Relaxed crystal structures

SiN2H2 (I-42d), relaxed in r2SCAN:
{"group": "I-42d", "cell": {"a": 5.012, "c": 7.355}, "sites": [["Si", "4a", 0, 0, 0], ["N", "8d", 0.1486, 0.25, 0.125], ["H", "8d", 0.3508, 0.25, 0.125]]}

GeN2H2 (I-42d), relaxed in r2SCAN:
{"group": "I-42d", "cell": {"a": 5.228, "c": 7.754}, "sites": [["Ge", "4a", 0, 0, 0], ["N", "8d", 0.1562, 0.25, 0.125], ["H", "8d", 0.3499, 0.25, 0.125]]}

GeN2H2 (Fdd2), relaxed in r2SCAN:
{"group": "Fdd2", "cell": {"a": 6.904, "b": 7.341, "c": 7.969}, "sites": [["Ge", "8a", 0, 0, 0], ["N", "16b", 0.0271, 0.2015, 0.1328], ["H", "16b", 0.0382, 0.1872, 0.5819]]}

MoN2H2 (I-42d), relaxed in r2SCAN:
{"group": "I-42d", "cell": {"a": 4.958, "c": 8.551}, "sites": [["Mo", "4a", 0, 0, 0], ["N", "8d", 0.212, 0.25, 0.125], ["H", "8d", 0.4189, 0.25, 0.125]]}
